Relaxed structures: amorphous SiO2/HfO2 with an oxide layer of 75% Sc and 25% Na

Each slab has the added oxide between SiO2 below and HfO2 above. Learned potentials melted, quenched and relaxed it. DFT then relaxed only its middle, for up to 12 steps.

A slab (Hf24Na2O106Sc6Si24), relaxed in r2SCAN:
162
Lattice="10.5 0 0 0 10.5 0 0 0 29" pbc="T T F"
O 8.34 2.939 5.479
O 9.342 5.638 5.718
O 2.795 9.296 5.909
O 0.24 7.899 6.042
O 4.373 0.968 6.066
O 0.444 3.66 6.077
Si 9.357 4.074 6.165
O 2.63 5.498 6.183
O 7.881 7.636 6.439
O 5.598 9.187 6.489
O 5.832 3.13 6.607
Si 9.432 7.019 6.585
Si 4.148 9.952 6.614
O 2.979 3.093 6.683
Si 1.805 4.212 6.808
O 5.072 6.774 6.776
Si 1.552 8.604 6.781
Si 4.413 2.364 6.915
Si 7.42 2.819 6.887
Si 6.339 7.835 7.053
Si 3.541 6.37 7.231
O 8.438 3.956 7.563
O 2.469 7.542 7.646
O 0.802 9.751 7.645
O 7.462 1.465 7.82
O 9.897 6.681 8.126
O 3.784 10.035 8.207
O 1.189 4.68 8.265
O 4.423 2.023 8.503
O 3.766 5.393 8.506
O 6.7 7.83 8.63
Si 0.62 0.262 8.884
O 9.77 1.144 8.871
O 1.883 1.278 8.885
Si 3.447 0.871 9.068
Si 0.252 5.694 9.126
Si 8.202 1.289 9.274
O 7.639 10.257 9.665
O 1.149 6.738 9.867
Si 7.511 8.644 9.9
O 9.799 4.84 10.074
Si 4.112 5.441 10.137
O 9.097 8.14 10.137
O 0.616 9.941 10.255
O 7.839 2.327 10.46
O 5.641 5.775 10.473
O 3.778 0.48 10.608
O 3.787 3.959 10.779
Si 10.208 8.906 11.094
O 3.214 6.445 11.158
O 6.796 8.197 11.319
Si 1.634 6.705 11.38
Si 10.059 4.511 11.622
O 6.147 0.935 11.813
O 1.024 8.133 11.846
Si 7.084 2.257 11.93
O 10.464 3.018 11.908
Sc 6.788 6.286 11.931
Si 4.568 0.672 12.011
Si 4.386 3.546 12.233
O 6.045 3.546 12.152
O 0.788 5.531 12.196
O 9.359 9.572 12.244
O 8.743 5.209 12.39
O 3.926 2.046 12.651
O 4.435 9.904 12.995
Na 2.092 9.894 13.131
O 8.039 2.216 13.193
O 5.307 6.809 13.316
O 3.889 4.594 13.356
Sc 9.994 2.175 13.625
Sc 6.059 8.84 13.632
O 7.926 7.327 13.992
O 0.337 0.45 14.174
Hf 9.623 5.791 14.199
Si 4.249 5.937 14.204
O 0.315 7.536 14.197
Sc 9.592 9.476 14.177
O 7.474 10.159 14.534
O 10.005 3.898 14.592
O 2.876 6.784 14.574
Na 7.652 3.426 15.341
Si 1.457 7.169 15.313
O 4.942 5.399 15.575
O 5.779 8.333 15.614
Si 7.435 0.56 15.903
O 8.476 5.617 15.859
O 0.704 5.834 15.93
Hf 7.633 7.511 15.978
O 9.24 8.715 16.042
O 8.874 1.34 16.097
O 6.252 1.678 16.053
O 1.472 8.346 16.406
O 7.132 10.013 17.178
O 3.671 3.481 17.463
Hf 4.727 5.341 17.517
Hf 9.979 5.267 17.481
O 8.803 3.509 17.555
O 3.743 7.132 17.616
Sc 5.208 8.737 17.606
O 4.207 0.041 17.681
Sc 5.14 1.926 17.694
Hf 10.114 1.87 17.743
O 6.343 6.736 17.736
O 8.901 7.088 17.735
Hf 10.408 8.549 17.742
O 9.701 10.431 18.108
O 0.72 3.782 18.187
O 6.052 4.044 18.329
O 1.541 1.446 18.413
O 0.717 6.59 18.531
O 6.667 1.569 19.008
Hf 2.494 3.345 19.032
O 1.456 9.039 19.01
Hf 2.824 0.015 19.133
Hf 7.856 10.397 19.095
Hf 7.678 3.394 19.192
Hf 2.502 7.214 19.171
Hf 7.651 7.146 19.273
O 6.525 8.842 19.284
O 3.453 5.246 19.48
O 9.142 1.851 19.592
O 8.688 5.247 19.584
O 3.79 1.83 19.67
O 9.051 8.638 19.687
O 3.856 8.749 19.701
O 2.576 0.009 21.302
O 7.827 0.008 21.292
O 2.576 3.508 21.301
O 7.827 3.507 21.291
O 2.577 7.006 21.303
O 7.828 7.007 21.291
O 5.102 0.003 21.497
O 10.354 0.003 21.493
O 5.102 3.503 21.497
O 10.354 3.504 21.492
O 5.102 7.002 21.495
O 10.355 7.005 21.49
Hf 3.989 1.754 21.789
Hf 9.241 1.754 21.777
Hf 3.989 5.253 21.788
Hf 9.241 5.254 21.776
Hf 3.99 8.753 21.787
Hf 9.242 8.753 21.776
Hf 1.324 0.002 22.884
Hf 6.578 0.002 22.879
Hf 1.324 3.503 22.884
Hf 6.578 3.502 22.878
Hf 1.323 7.003 22.884
Hf 6.578 7.002 22.878
O 7.871 1.756 23.249
O 7.871 5.255 23.247
O 7.87 8.755 23.246
O 0.177 1.753 23.305
O 2.618 1.756 23.261
O 5.431 1.752 23.31
O 0.177 5.254 23.306
O 2.618 5.253 23.26
O 5.431 5.253 23.309
O 0.176 8.752 23.306
O 2.619 8.755 23.258
O 5.431 8.752 23.309

A slab (Hf24Na2O106Sc6Si24), relaxed in r2SCAN:
162
Lattice="10.5 0 0 0 10.5 0 0 0 29" pbc="T T F"
O 6.88 1.986 5.508
O 9.453 3.037 5.497
O 0.9 5.006 5.601
O 8.8 5.603 5.722
O 7.811 8.13 5.743
O 8.746 0.333 5.881
O 3.539 5.602 5.899
O 6.226 5.941 6.001
Si 8.409 1.913 6.084
Si 9.922 4.499 6.117
O 1.839 7.519 6.112
O 4.389 0.881 6.16
O 4.967 3.49 6.207
Si 7.684 6.596 6.344
Si 5.539 1.998 6.431
Si 2.026 5.938 6.365
O 10.185 8.838 6.43
O 2.057 10.131 6.412
Si 4.941 5.082 6.517
Si 8.664 9.329 6.491
Si 1.22 8.806 6.854
Si 3.386 0.126 7.202
O 8.416 2.32 7.655
O 10.035 4.465 7.746
O 3.985 9.291 7.887
O 5.978 1.661 7.976
O 1.813 5.718 7.966
O 7.998 6.759 7.959
O 8.048 9.364 8.011
O 4.933 5.23 8.121
O 3.024 1.074 8.445
O 1.68 3.224 8.544
O 1.264 8.725 8.476
Si 0.859 4.606 8.661
O 5.887 7.891 8.67
Si 7.259 2.281 8.77
Si 7.469 8.053 8.811
Si 4.512 8.521 9.189
Si 2.639 2.287 9.432
O 6.639 3.632 9.438
Si 5.125 4.263 9.395
O 4.062 3.068 9.642
O 7.934 1.416 9.954
O 3.735 7.339 9.974
Si 0.949 9.143 10.003
O 10.212 10.225 10.02
O 0.414 5.107 10.111
O 7.961 8.08 10.336
O 4.762 9.677 10.322
O 4.967 5.131 10.73
O 0.63 7.741 10.745
O 2.271 9.775 10.657
Si 9.148 0.708 10.803
O 1.88 1.967 10.808
Si 0.888 6.206 11.203
Si 3.933 6.282 11.205
O 2.432 5.827 11.526
Si 3.65 10.056 11.47
O 9.948 1.873 11.582
Si 7.828 8.755 11.811
O 8.309 10.286 11.824
Na 5.587 2.569 11.864
O 3.94 0.987 12.116
Si 0.972 1.665 12.178
O 6.309 8.712 12.287
O 0.014 6.01 12.52
O 4.668 6.697 12.58
O 1.004 0.162 12.822
O 3.755 9.057 12.77
O 8.748 7.986 12.867
Si 5.056 8.158 13.144
O 1.48 2.611 13.397
Si 9.808 7.018 13.59
Sc 3.385 1.668 13.953
O 4.898 2.908 13.963
O 0.466 7.836 14.452
O 9.123 6.074 14.671
O 5.482 8.13 14.677
Sc 0.626 9.965 14.683
Na 6.798 6.098 15.075
O 9.849 0.808 15.285
O 1.967 0.838 15.353
O 7.053 0.826 15.38
O 4.405 0.833 15.619
Sc 0.69 2.494 15.55
Hf 5.954 2.56 15.619
O 7.256 4.028 15.684
O 1.503 4.35 15.761
Sc 0.377 5.972 15.802
Sc 5.705 9.819 15.777
Hf 8.567 0.715 16.87
O 9.656 2.758 16.98
O 4.507 3.094 16.985
O 9.495 9.347 17.129
O 4.292 9.299 17.232
Hf 2.934 0.598 17.265
O 9.491 5.936 17.275
O 4.08 6.088 17.342
O 1.725 9.43 17.289
O 6.957 9.55 17.337
O 1.825 2.403 17.411
O 6.95 6.113 17.444
O 1.57 6.316 17.416
O 7.082 2.318 17.55
Hf 8.11 4.275 17.553
Hf 2.951 4.355 17.585
Sc 8.219 7.784 17.821
Hf 3.015 7.784 17.895
O 9.629 0.822 18.726
O 4.374 0.882 18.677
Hf 0.271 9.544 18.837
Hf 0.298 2.498 18.866
Hf 5.586 2.517 18.935
Hf 5.528 6.014 18.907
Hf 0.214 5.993 18.975
Hf 5.645 9.592 18.962
O 9.626 4.206 19.113
O 1.672 4.327 19.235
O 4.347 4.279 19.153
O 9.676 7.762 19.176
O 1.628 0.692 19.3
O 6.898 4.288 19.285
O 4.413 7.782 19.284
O 1.683 7.848 19.412
O 6.909 7.86 19.382
O 6.748 0.739 19.492
O 0.487 2.526 21.027
O 5.737 2.53 21.035
O 0.485 6.029 21.027
O 5.737 6.03 21.034
O 0.488 9.53 21.031
O 5.739 9.533 21.034
O 3.018 2.532 21.222
O 8.266 2.533 21.228
O 3.017 6.03 21.227
O 8.267 6.034 21.234
O 3.018 9.529 21.225
O 8.268 9.535 21.229
Hf 1.903 0.78 21.508
Hf 7.152 0.783 21.518
Hf 1.905 4.279 21.509
Hf 7.155 4.282 21.519
Hf 1.905 7.78 21.51
Hf 7.155 7.784 21.517
Hf 4.488 2.53 22.617
Hf 9.742 2.53 22.615
Hf 4.491 6.029 22.619
Hf 9.745 6.03 22.618
Hf 4.49 9.53 22.617
Hf 9.742 9.532 22.617
O 0.54 0.781 22.987
O 3.345 0.782 23.034
O 5.788 0.78 22.994
O 8.597 0.783 23.042
O 0.54 4.278 22.984
O 3.346 4.28 23.039
O 5.789 4.281 22.993
O 8.599 4.281 23.045
O 0.541 7.775 22.986
O 3.346 7.781 23.04
O 5.789 7.78 22.99
O 8.599 7.786 23.044

A slab (Hf24Na2O106Sc6Si24), relaxed in r2SCAN:
162
Lattice="10.5 0 0 0 10.5 0 0 0 29" pbc="T T F"
O 8.882 0.385 5.198
O 0.942 1.291 5.292
O 3.593 0.827 5.425
O 0.524 9.231 5.421
O 6.196 0.616 5.511
O 0.556 6.672 5.653
Si 10.387 0.167 5.778
O 2.601 3.229 5.934
Si 7.65 1.052 6.044
Si 2.325 1.642 6.034
O 7.774 2.646 5.991
O 9.667 4.363 6.149
O 2.803 8.039 6.157
O 5.389 7.23 6.34
Si 1.197 8.036 6.274
Si 4.857 0.524 6.409
O 7.023 5.058 6.414
O 4.294 5.002 6.745
Si 0.125 5.529 6.719
Si 8.195 3.984 6.77
Si 5.708 5.776 7.002
Si 4.173 8.086 7.018
Si 2.924 4.26 7.149
O 4.696 9.592 7.11
O 10.269 0.291 7.389
O 1.544 5.079 7.379
O 7.701 0.554 7.596
O 2.305 1.253 7.637
O 4.858 1.587 7.667
O 9.619 6.216 7.813
O 0.794 8.129 7.871
O 8.791 8.791 8.293
Si 8.999 10.402 8.299
O 8.339 3.732 8.367
Si 3.509 1.893 8.544
O 3.883 7.493 8.512
Si 9.894 7.629 8.549
O 3.242 3.494 8.554
O 5.988 5.991 8.59
Si 4.937 6.788 9.552
O 9.202 0.421 9.761
O 3.535 0.999 9.82
Na 0.549 1.496 9.828
Si 8.116 4.142 9.939
O 10.232 7.516 10.125
O 8.087 5.749 10.319
O 6.016 7.537 10.513
O 4.022 5.911 10.557
O 6.735 3.546 10.67
O 9.338 3.419 10.792
Si 7.178 6.715 11.332
Si 3.328 0.674 11.379
O 2.022 7.321 11.529
Si 0.412 7.595 11.589
Na 8.524 10.009 11.593
O 1.754 0.829 11.658
O 4.002 9.798 11.824
Si 3.153 6.226 11.886
O 4.029 1.998 12.027
Si 6.573 3.97 12.244
O 6.498 5.574 12.306
O 7.855 7.81 12.287
O 0.109 8.972 12.343
Si 9.344 2.893 12.355
O 10.303 6.329 12.409
O 2.537 4.862 12.464
O 9.731 1.393 12.602
O 7.894 3.352 12.995
O 4.14 6.857 13.081
Sc 0.762 0.128 13.171
O 10.361 3.871 13.229
O 5.457 3.522 13.359
Si 4.533 2.158 13.532
Si 10.025 5.441 13.689
Sc 4.277 9.328 13.706
O 5.278 0.782 13.914
Sc 2.015 4.125 14.111
O 2.588 10.297 14.24
Sc 7.783 8.068 14.285
O 8.622 5.822 14.408
O 3.256 2.453 14.533
O 6.026 8.91 14.648
O 8.162 10.134 14.606
Si 4.383 6.445 14.669
O 0.617 5.486 14.912
O 3.503 5.126 15.099
O 5.925 6.192 15.157
O 0.505 0.772 15.315
O 3.688 7.756 15.331
O 9.838 8.22 15.284
Sc 6.771 4.127 15.522
Hf 6.428 0.317 15.618
O 6.356 2.313 15.688
Hf 2.514 0.851 15.937
Hf 9.591 10.053 16.028
Sc 9.623 6.423 16.207
O 4.392 10.382 16.412
O 8.102 4.87 16.918
O 7.988 0.528 17
O 2.256 2.792 17.035
O 8.032 7.657 16.962
Hf 3.402 4.516 17.186
O 5.371 4.678 17.178
Hf 3.628 8.549 17.172
O 1.94 9.81 17.183
O 2.399 6.253 17.398
Hf 6.503 6.412 17.453
O 5.311 7.863 17.82
O 9.93 9.695 18.041
O 9.937 2.693 18.109
O 10.008 6.271 18.167
Hf 8.984 4.339 18.83
Hf 8.771 1.046 18.886
Hf 8.906 8.076 18.942
O 2.797 0.994 19.141
Hf 1.414 2.635 19.085
O 3.021 4.379 19.117
O 2.9 8.176 19.083
Hf 1.413 6.301 19.176
O 7.454 6.269 19.209
Hf 1.38 9.818 19.192
O 7.609 2.755 19.256
O 7.667 9.701 19.361
O 0.275 0.973 19.646
O 0.478 4.472 19.552
O 0.374 8.036 19.68
O 4.92 2.74 20.434
O 4.912 6.242 20.402
O 4.916 9.756 20.419
Hf 3.917 1 20.938
O 8.333 1.017 20.927
O 8.41 4.552 20.851
O 8.375 7.881 20.914
O 2.407 2.76 20.988
Hf 3.979 4.473 21.002
O 2.447 6.265 20.974
Hf 3.97 8.018 20.973
O 2.432 9.735 21.02
Hf 6.862 2.745 21.266
Hf 6.862 6.249 21.266
Hf 6.862 9.746 21.269
O 5.972 0.996 21.891
O 10.447 2.736 21.922
O 5.974 4.497 21.884
O 10.446 6.242 21.925
O 5.971 7.996 21.893
O 10.446 9.74 21.934
Hf 9.384 0.994 22.639
Hf 9.386 4.495 22.626
Hf 9.384 7.995 22.634
O 3.024 0.992 22.812
O 3.026 4.496 22.811
O 3.028 7.995 22.822
Hf 1.698 2.741 22.859
Hf 1.699 6.243 22.861
Hf 1.699 9.74 22.864
O 8.17 2.744 22.985
O 8.168 6.238 22.981
O 8.167 9.74 22.992
O 0.659 0.994 23.708
O 0.659 4.489 23.699
O 0.658 7.989 23.706

A slab (Hf24Na2O106Sc6Si24), relaxed in r2SCAN:
162
Lattice="10.5 0 0 0 10.5 0 0 0 29" pbc="T T F"
O 8.595 2.858 5.457
O 0.786 3.398 5.633
O 10.207 0.818 5.722
O 5.875 2.416 5.779
O 2.65 5.409 5.796
O 3.262 2.797 5.932
O 3.583 8.041 6.005
O 1.741 9.798 5.998
Si 10.053 2.413 6.06
O 4.184 0.282 6.218
Si 2.167 3.931 6.337
Si 7.246 3.088 6.359
O 9.866 8.601 6.416
Si 4.482 1.883 6.463
Si 0.245 10.005 6.532
O 7.181 4.684 6.641
O 5.073 6.066 6.57
Si 3.532 6.531 6.609
O 7.477 7.368 6.607
Si 3.209 9.513 6.593
Si 6.567 6.095 7.144
Si 8.673 8.107 7.44
O 10.048 2.59 7.67
O 7.49 2.323 7.768
O 2.063 4.099 7.971
O 4.572 2.184 8.052
O 2.935 6.519 8.13
O 0.291 10.341 8.122
O 3.147 9.309 8.195
O 8.343 9.506 8.234
Si 8.811 2.454 8.69
O 8.938 7.068 8.709
O 6.499 6.269 8.765
Si 2.335 5.307 9.042
Si 9.527 10.202 9.132
Si 4.202 1.656 9.539
O 8.953 1.132 9.626
Si 7.663 6.838 9.738
O 4.462 0.087 9.847
O 8.964 3.631 9.818
Si 3.432 9.323 9.772
O 1.171 5.976 9.896
O 2.645 1.891 10.008
O 3.476 4.754 10.089
O 4.288 8.062 10.306
O 9.95 9.341 10.385
O 5.227 2.408 10.559
O 6.878 7.947 10.631
O 2.082 9.307 10.609
O 8.14 5.839 10.866
Si 8.969 4.522 11.185
Si 5.438 7.682 11.356
Si 1.046 6.19 11.504
Si 0.645 9.363 11.525
Si 2.175 1.647 11.583
Si 3.854 5.075 11.621
O 5.084 6.119 11.749
O 0.991 0.564 11.78
O 10.389 5.072 11.817
O 0.784 7.689 11.937
Si 4.929 2.183 12.14
Na 9.154 1.319 12.178
O 3.6 1.268 12.34
O 1.749 3.031 12.254
O 2.437 5.644 12.292
O 8.252 3.812 12.435
O 4.49 3.819 12.552
O 5.45 8.465 12.755
O 10.002 9.545 12.835
O 6.147 1.628 12.981
O 10.176 2.731 13.961
Sc 1.453 3.923 13.958
Si 5.077 8.382 14.339
Hf 8.791 4.12 14.356
Si 9.797 9.696 14.394
Sc 5.159 4.208 14.597
O 10.492 5.267 14.582
O 3.478 8.242 14.585
O 8.751 0.437 14.77
Sc 6.293 1.057 14.892
O 6.982 3.314 14.94
O 5.561 6.888 15.007
O 5.752 9.669 15.032
O 4.606 2.39 15.125
O 3.21 4.725 15.062
O 0.684 10.323 15.12
O 9.599 8.377 15.28
Hf 10.309 1.649 15.675
O 1.624 2.542 15.662
O 8.008 5.712 15.68
Sc 3.277 6.714 15.744
Sc 9.893 6.535 15.96
O 9.089 3.131 16.333
O 1.427 7.175 16.483
Hf 3.316 2.838 16.582
O 5.443 4.562 16.818
Hf 6.455 6.488 16.908
Sc 0.807 9.295 16.89
O 6.419 1.549 17.032
Hf 7.214 3.424 17.049
O 4.454 7.198 17.378
O 10.427 0.718 17.536
O 10.421 5.274 17.685
O 3.846 1.377 17.867
O 10.002 8.145 17.883
O 2.869 4.203 17.953
O 7.269 7.838 18.05
O 7.562 5.131 18.218
O 2.18 8.793 18.433
Hf 1.029 6.78 18.484
Hf 5.609 1.127 18.814
O 7.963 2.714 18.852
Hf 3.94 8.066 19.142
O 7.68 10.416 19.098
Hf 9.303 1.195 19.192
Hf 9.233 4.568 19.172
Hf 4.126 4.785 19.29
Hf 8.612 8.596 19.272
Na 2.323 0.634 19.479
O 2.679 6.373 19.498
O 4.915 9.853 19.604
O 10.366 2.918 19.727
O 5.145 2.981 19.661
O 5.21 6.43 19.738
O 10.012 6.444 19.825
O 10.186 9.93 19.81
O 3.774 1.173 21.368
O 9.024 1.178 21.362
O 3.77 4.676 21.366
O 9.019 4.678 21.363
O 3.773 8.176 21.369
O 9.022 8.17 21.365
O 1.05 1.171 21.564
O 6.302 1.173 21.555
O 1.048 4.673 21.568
O 6.297 4.673 21.556
O 1.05 8.166 21.567
O 6.299 8.173 21.556
Hf 5.184 2.922 21.846
Hf 10.435 2.922 21.849
Hf 5.183 6.423 21.845
Hf 5.183 9.923 21.85
Hf 10.437 9.92 21.849
Hf 10.433 6.419 21.855
Hf 7.771 1.173 22.945
Hf 7.768 4.672 22.947
Hf 7.769 8.171 22.948
Hf 2.521 1.17 22.953
Hf 2.522 4.67 22.954
Hf 2.521 8.169 22.956
O 3.814 2.921 23.319
O 9.062 2.924 23.318
O 3.817 6.423 23.322
O 9.063 6.421 23.327
O 3.815 9.925 23.325
O 9.063 9.925 23.316
O 1.372 2.921 23.38
O 6.621 2.922 23.373
O 1.374 6.42 23.386
O 6.622 6.423 23.371
O 1.372 9.918 23.378
O 6.622 9.923 23.373

A slab (Hf24Na2O106Sc6Si24), relaxed in r2SCAN:
162
Lattice="10.5 0 0 0 10.5 0 0 0 29" pbc="T T F"
O 2.804 2.815 5.439
O 8.186 3.61 5.42
O 4.209 0.537 5.65
O 5.684 2.677 5.586
O 9.304 6.249 5.677
O 7.726 0.898 5.804
O 0.268 4.088 5.76
O 0.856 7.983 5.862
Si 4.201 2.12 6.012
Si 7.235 2.443 6.095
Si 9.264 4.665 6.093
O 8.827 8.846 6.103
O 6.186 9.282 6.082
O 3.549 8.567 6.17
Si 1.425 3.113 6.331
Si 9.853 7.605 6.413
Si 4.667 9.713 6.471
Si 7.643 9.903 6.496
O 0.707 1.694 6.724
Si 2.077 8.446 6.845
O 1.689 9.894 7.45
O 4.124 2.274 7.618
O 8.797 4.752 7.648
O 7.365 2.613 7.717
O 1.978 3.761 7.716
Si 0.971 0.713 8.007
O 10.065 7.369 8.039
O 2.145 7.383 8.078
O 4.688 10.034 8.059
O 7.71 10.076 8.106
Si 2.926 2.761 8.585
Si 7.881 3.848 8.635
O 10.11 0.345 8.77
O 1.993 1.491 9.015
Si 0.854 7.152 9.042
O 6.695 4.666 9.282
Si 8.489 0.232 9.44
O 4.593 6.361 9.525
Si 5.624 10.332 9.496
O 8.919 3.278 9.688
O 0.897 5.634 9.669
Na 3.711 8.242 9.727
O 6.891 0.852 9.836
O 3.595 3.476 9.809
O 6.087 8.825 9.943
Si 5.79 5.669 10.199
O 1.102 8.107 10.338
O 8.548 9.383 10.431
O 4.418 0.304 10.568
O 7.009 6.662 10.864
Si 7.297 8.32 11.025
O 9.108 1.25 11.117
Si 9.337 2.905 11.179
Si 1.087 4.977 11.155
O 0.381 3.526 11.305
Si 3.881 3.901 11.326
O 5.271 4.697 11.459
O 2.581 4.806 11.743
Si 1.105 7.747 11.937
Si 3.9 0.896 12.01
O 0.398 6.228 12.074
O 3.943 2.508 12.157
O 8.591 7.861 12.194
O 2.341 0.433 12.26
O 8.584 3.827 12.288
O 6.71 9.317 12.261
Sc 8.972 10.031 12.436
O 0.38 9.069 12.595
Hf 8.393 5.892 12.72
O 2.521 7.741 12.682
O 4.853 0.339 13.221
Si 1.21 10.396 13.323
O 10.33 0.722 13.508
O 6.703 6.178 13.577
Si 5.993 9.764 13.638
O 9.333 5.765 14.408
O 5.17 8.586 14.431
O 7.359 10.286 14.42
Na 9.703 3.027 14.506
Sc 3.094 8.262 14.502
O 1.98 9.863 14.614
O 3.775 6.349 15.046
Hf 5.815 6.54 15.207
Sc 10.252 6.696 15.818
O 9.798 8.671 15.873
O 6.075 4.724 15.981
Hf 8.605 10.2 16.072
O 9.66 1.34 16.223
O 0.932 4.985 16.297
O 5.324 2.065 16.374
O 1.689 7.563 16.46
O 6.802 7.645 16.53
Hf 2.745 5.747 16.652
Si 5.381 3.615 16.872
O 3.848 4.051 17.278
O 7.062 10.244 17.561
O 4.329 6.958 17.692
O 9.881 6.706 17.872
O 4.5 10 17.863
Hf 5.773 8.432 18.025
Hf 0.584 8.634 18.028
O 9.541 10.058 17.974
Hf 5.666 1.187 18.13
Hf 0.081 1.498 18.069
O 9.258 3.243 18.079
O 1.528 0 18.197
O 6.159 3.274 18.296
Sc 0.296 4.633 18.261
O 1.425 2.91 18.578
O 2.113 5.499 18.681
Sc 3.26 3.442 19.337
O 7.268 5.322 19.34
O 2.053 8.251 19.305
O 7.282 8.354 19.384
Sc 3.147 10.061 19.395
Hf 7.903 3.451 19.486
Hf 3.452 6.747 19.532
Hf 8.601 6.723 19.493
Hf 8.307 10.189 19.537
O 7.142 1.383 19.599
O 4.176 1.53 19.588
O 9.768 1.265 19.907
O 4.607 8.449 19.929
O 9.834 8.509 19.914
O 4.371 4.989 20.006
O 9.765 5.016 19.989
O 3.299 3.224 21.577
O 8.55 3.232 21.58
O 3.304 6.73 21.576
O 8.552 6.729 21.581
O 3.302 10.236 21.58
O 8.553 10.229 21.581
O 0.577 3.23 21.776
O 5.828 3.228 21.774
O 0.58 6.728 21.77
O 5.83 6.73 21.777
O 0.579 10.229 21.778
O 5.832 10.23 21.771
Hf 4.713 1.478 22.064
Hf 9.965 1.479 22.064
Hf 4.717 4.979 22.06
Hf 9.964 4.979 22.065
Hf 4.718 8.481 22.062
Hf 9.966 8.478 22.065
Hf 2.051 3.228 23.163
Hf 7.298 3.228 23.164
Hf 2.052 6.727 23.159
Hf 7.302 6.728 23.167
Hf 2.052 10.229 23.166
Hf 7.301 10.229 23.164
O 3.344 1.48 23.54
O 8.593 1.481 23.535
O 3.346 4.978 23.53
O 8.595 4.981 23.54
O 3.346 8.481 23.532
O 8.596 8.479 23.538
O 0.903 1.48 23.592
O 6.152 1.478 23.59
O 0.905 4.981 23.59
O 6.154 4.979 23.589
O 0.905 8.476 23.59
O 6.154 8.482 23.592

A slab (Hf24Na2O106Sc6Si24), relaxed in r2SCAN:
162
Lattice="10.5 0 0 0 10.5 0 0 0 28" pbc="T T F"
O 7.322 1.73 5.133
O 6.641 9.567 5.213
O 9.236 10.458 5.242
O 7.495 7.1 5.399
O 0.609 8.67 5.358
O 7.77 4.581 5.451
O 1.306 0.767 5.601
Si 7.697 0.242 5.685
O 10.034 6.24 5.664
O 4.83 7.526 5.8
O 2.22 6.694 5.858
Si 6.352 8.117 5.945
Si 0.179 10.134 5.896
Si 7.357 3.101 6.04
Si 8.454 5.959 6.041
O 3.028 2.708 6.072
O 4.219 4.967 6.161
Si 0.727 7.261 6.159
Si 3.73 6.478 6.425
O 5.844 3.1 6.657
Si 1.938 1.7 6.774
Si 4.263 3.494 6.828
O 8.655 2.882 6.968
O 7.672 0.173 7.319
O 6.643 8.289 7.528
O 0.143 10.117 7.526
O 0.671 2.4 7.574
O 8.443 6.073 7.674
O 0.541 7.594 7.759
O 2.887 0.908 7.86
O 3.634 6.554 8.023
Si 9.725 2.888 8.156
Si 7.491 9.409 8.328
O 3.903 3.24 8.42
Si 0.024 8.908 8.607
O 10.012 4.357 8.79
O 8.915 8.874 8.894
Si 3.552 1.766 9.116
Si 8.85 5.435 9.107
O 9.03 1.969 9.316
Si 4.138 6.775 9.511
O 4.599 0.612 9.593
O 7.589 4.598 9.613
O 4.617 8.333 9.622
O 6.734 10 9.652
O 5.256 5.674 9.816
O 0.946 9.118 9.899
Si 5.171 9.724 10.194
Sc 7.388 1.634 10.288
O 9.244 6.502 10.255
O 2.804 2.167 10.502
O 5.944 2.975 10.461
Si 6.237 4.567 10.514
O 2.84 6.548 10.455
Si 0.621 9.378 11.459
O 0.077 0.378 11.595
O 0.985 4.896 11.576
O 7.553 8.163 11.605
Si 2.461 5.588 11.681
Si 8.848 7.239 11.66
O 3.547 4.387 11.823
O 5.106 9.701 11.796
Si 3.211 2.791 11.977
O 6.516 5.102 11.989
O 10.13 8.235 11.993
O 8.005 0.894 12.072
O 9.798 2.814 12.428
O 1.963 9.205 12.417
Si 9.522 1.202 12.541
O 4.335 1.927 12.722
Si 0.548 3.828 12.743
O 1.817 2.771 12.863
O 8.749 6.257 12.954
O 2.486 6.548 12.993
Sc 6.634 9.119 13.065
Sc 3.816 0.009 13.428
Si 2.191 8.005 13.593
Hf 6.764 5.551 13.87
O 9.874 0.644 14.045
O 0.351 4.6 14.131
O 6.115 7.466 14.154
O 3.446 8.631 14.341
O 5.601 10.361 14.292
O 5.704 3.99 14.48
O 0.871 7.957 14.524
Sc 9.852 6.313 14.704
Hf 5.407 2.065 14.895
O 3.344 1.151 14.964
Na 0.7 2.475 15.128
O 8.871 8.191 15.209
Hf 10.283 9.622 15.245
O 8.192 5.217 15.269
O 7.205 1.607 15.608
Sc 4.963 8.344 15.738
O 1.221 10.326 16.428
O 4.565 6.616 16.613
O 4.649 2.47 16.728
Na 3.246 4.629 16.754
O 1.924 2.803 16.891
O 9.707 2.953 16.924
O 9.954 6.343 16.85
O 4.176 9.892 16.908
Hf 2.908 1.06 17.006
O 9.233 10.047 16.975
Hf 8.559 4.724 17.232
Sc 8.348 7.977 17.227
Hf 8.255 1.461 17.29
O 6.458 8.648 17.29
O 7.254 3.333 17.817
O 7.332 6.219 17.877
O 6.71 0.928 18.441
Hf 5.409 6.466 18.375
O 1.442 8.244 18.369
Hf 5.505 2.747 18.522
Hf 0.655 2.992 18.456
O 1.629 4.847 18.485
Hf 0.361 9.947 18.478
Hf 5.36 9.885 18.489
Hf 0.563 6.492 18.588
O 1.575 1.055 18.68
O 4.666 4.624 18.829
O 4.195 1.148 18.931
O 9.425 8.179 18.947
O 9.536 1.219 18.975
O 9.608 4.69 18.98
O 4.48 8.122 19.061
O 0.242 2.906 20.631
O 5.49 2.91 20.624
O 0.243 6.411 20.63
O 5.491 6.407 20.622
O 0.243 9.908 20.634
O 5.492 9.908 20.624
O 2.961 2.908 20.816
O 8.216 2.91 20.823
O 2.965 6.409 20.823
O 8.214 6.412 20.818
O 2.964 9.911 20.816
O 8.217 9.908 20.824
Hf 4.081 1.16 21.103
Hf 9.332 1.159 21.115
Hf 4.078 4.658 21.105
Hf 9.328 4.662 21.109
Hf 4.081 8.161 21.103
Hf 9.333 8.159 21.114
Hf 1.494 2.907 22.213
Hf 6.742 2.908 22.21
Hf 1.494 6.408 22.214
Hf 6.742 6.408 22.208
Hf 1.499 9.908 22.215
Hf 6.744 9.907 22.21
O 0.2 1.16 22.591
O 2.644 1.159 22.632
O 5.448 1.161 22.577
O 7.889 1.159 22.636
O 0.197 4.663 22.582
O 2.639 4.655 22.634
O 5.444 4.659 22.581
O 7.887 4.661 22.633
O 0.202 8.158 22.589
O 2.645 8.162 22.633
O 5.449 8.16 22.578
O 7.891 8.156 22.637
